Relaxed structures: LaCoH6

In LaCoH6, every La atom was replaced by Sc, Y or Lu. Each began in the structure of LaCoH6, and the atoms and the lattice relaxed within its symmetry.

LaCoH6 (R-3m), relaxed in GAM (VASP):
{"group": "R-3m", "cell": {"a": 4.608, "c": 11.557}, "sites": [["Co", "3b", 0, 0, 0.5], ["H", "18h", 0.0123, 0.5061, 0.0936], ["La", "3a", 0, 0, 0]]}

LaCoH6 (R-3m), relaxed in TPSS (VASP):
{"group": "R-3m", "cell": {"a": 4.509, "c": 11.204}, "sites": [["Co", "3b", 0, 0, 0.5], ["H", "18h", 0.0005, 0.5003, 0.0932], ["La", "3a", 0, 0, 0]]}

ScCoH6 (R-3m), relaxed in PBEsol (VASP):
{"group": "R-3m", "cell": {"a": 4.055, "c": 10.433}, "sites": [["Co", "3b", 0, 0, 0.5], ["H", "18h", 0.0245, 0.5122, 0.9128], ["Sc", "3a", 0, 0, 0]]}

ScCoH6 (R-3m), relaxed in GAM (VASP):
{"group": "R-3m", "cell": {"a": 4.129, "c": 10.883}, "sites": [["Co", "3b", 0, 0, 0.5], ["H", "18h", 0.0146, 0.5073, 0.9131], ["Sc", "3a", 0, 0, 0]]}

ScCoH6 (R-3m), relaxed in TPSS (VASP):
{"group": "R-3m", "cell": {"a": 4.061, "c": 10.697}, "sites": [["Co", "3b", 0, 0, 0.5], ["H", "18h", 0.0226, 0.5113, 0.9132], ["Sc", "3a", 0, 0, 0]]}

ScCoH6 (R-3m), relaxed in BLYP (SIESTA):
{"group": "R-3m", "cell": {"a": 4.139, "c": 11.014}, "sites": [["Co", "3b", 0, 0, 0.5], ["H", "18h", 0.0121, 0.5061, 0.9125], ["Sc", "3a", 0, 0, 0]]}

YCoH6 (R-3m), relaxed in PBEsol (VASP):
{"group": "R-3m", "cell": {"a": 4.258, "c": 10.741}, "sites": [["Co", "3b", 0, 0, 0.5], ["H", "18h", 0.0126, 0.5063, 0.9088], ["Y", "3a", 0, 0, 0]]}

YCoH6 (R-3m), relaxed in GAM (VASP):
{"group": "R-3m", "cell": {"a": 4.345, "c": 11.212}, "sites": [["Co", "3b", 0, 0, 0.5], ["H", "18h", 0.0026, 0.5013, 0.9089], ["Y", "3a", 0, 0, 0]]}

YCoH6 (R-3m), relaxed in TPSS (VASP):
{"group": "R-3m", "cell": {"a": 4.271, "c": 10.98}, "sites": [["Co", "3b", 0, 0, 0.5], ["H", "18h", 0.0118, 0.5059, 0.9092], ["Y", "3a", 0, 0, 0]]}

YCoH6 (R-3m), relaxed in BLYP (SIESTA):
{"group": "R-3m", "cell": {"a": 4.357, "c": 11.362}, "sites": [["Co", "3b", 0, 0, 0.5], ["H", "18h", 0.0001, 0.5, 0.0914], ["Y", "3a", 0, 0, 0]]}

LuCoH6 (R-3m), relaxed in PBEsol (VASP):
{"group": "R-3m", "cell": {"a": 4.177, "c": 10.668}, "sites": [["Co", "3b", 0, 0, 0.5], ["H", "18h", 0.017, 0.5085, 0.9098], ["Lu", "3a", 0, 0, 0]]}

LuCoH6 (R-3m), relaxed in GAM (VASP):
{"group": "R-3m", "cell": {"a": 4.29, "c": 11.157}, "sites": [["Co", "3b", 0, 0, 0.5], ["H", "18h", 0.0058, 0.5029, 0.9092], ["Lu", "3a", 0, 0, 0]]}

LuCoH6 (R-3m), relaxed in LDA (our DFT code):
{"group": "R-3m", "cell": {"a": 4.139, "c": 10.555}, "sites": [["Co", "3b", 0, 0, 0.5], ["H", "18h", 0.0184, 0.5092, 0.9102], ["Lu", "3a", 0, 0, 0]]}

LuCoH6 (R-3m), relaxed in BLYP (SIESTA):
{"group": "R-3m", "cell": {"a": 4.267, "c": 11.262}, "sites": [["Co", "3b", 0, 0, 0.5], ["H", "18h", 0.0047, 0.5023, 0.9097], ["Lu", "3a", 0, 0, 0]]}

LuCoH6 (R-3m), held on the lattice of LaCoH6, relaxed in r2SCAN (our DFT code):
{"group": "R-3m", "cell": {"a": 4.536, "c": 11.359}, "sites": [["Co", "3b", 0, 0, 0.5], ["H", "18h", 0.0144, 0.5072, 0.0905], ["Lu", "3a", 0, 0, 0]]}

LuCoH6 (R-3m), held on the lattice of LaCoH6, relaxed in PBEsol (VASP):
{"group": "R-3m", "cell": {"a": 4.489, "c": 11.0}, "sites": [["Co", "3b", 0, 0, 0.5], ["H", "18h", 0.0066, 0.5033, 0.0894], ["Lu", "3a", 0, 0, 0]]}

LuCoH6 (R-3m), held on the lattice of LaCoH6, relaxed in GAM (VASP):
{"group": "R-3m", "cell": {"a": 4.608, "c": 11.559}, "sites": [["Co", "3b", 0, 0, 0.5], ["H", "18h", 0.0159, 0.508, 0.0906], ["Lu", "3a", 0, 0, 0]]}

LuCoH6 (R-3m), held on the lattice of LaCoH6, relaxed in TPSS (VASP):
{"group": "R-3m", "cell": {"a": 4.509, "c": 11.205}, "sites": [["Co", "3b", 0, 0, 0.5], ["H", "18h", 0.0056, 0.5028, 0.0896], ["Lu", "3a", 0, 0, 0]]}

LuCoH6 (R-3m), held on the lattice of LaCoH6, relaxed in BLYP (SIESTA):
{"group": "R-3m", "cell": {"a": 4.611, "c": 11.704}, "sites": [["Co", "3b", 0, 0, 0.5], ["H", "18h", 0.0183, 0.5091, 0.0905], ["Lu", "3a", 0, 0, 0]]}
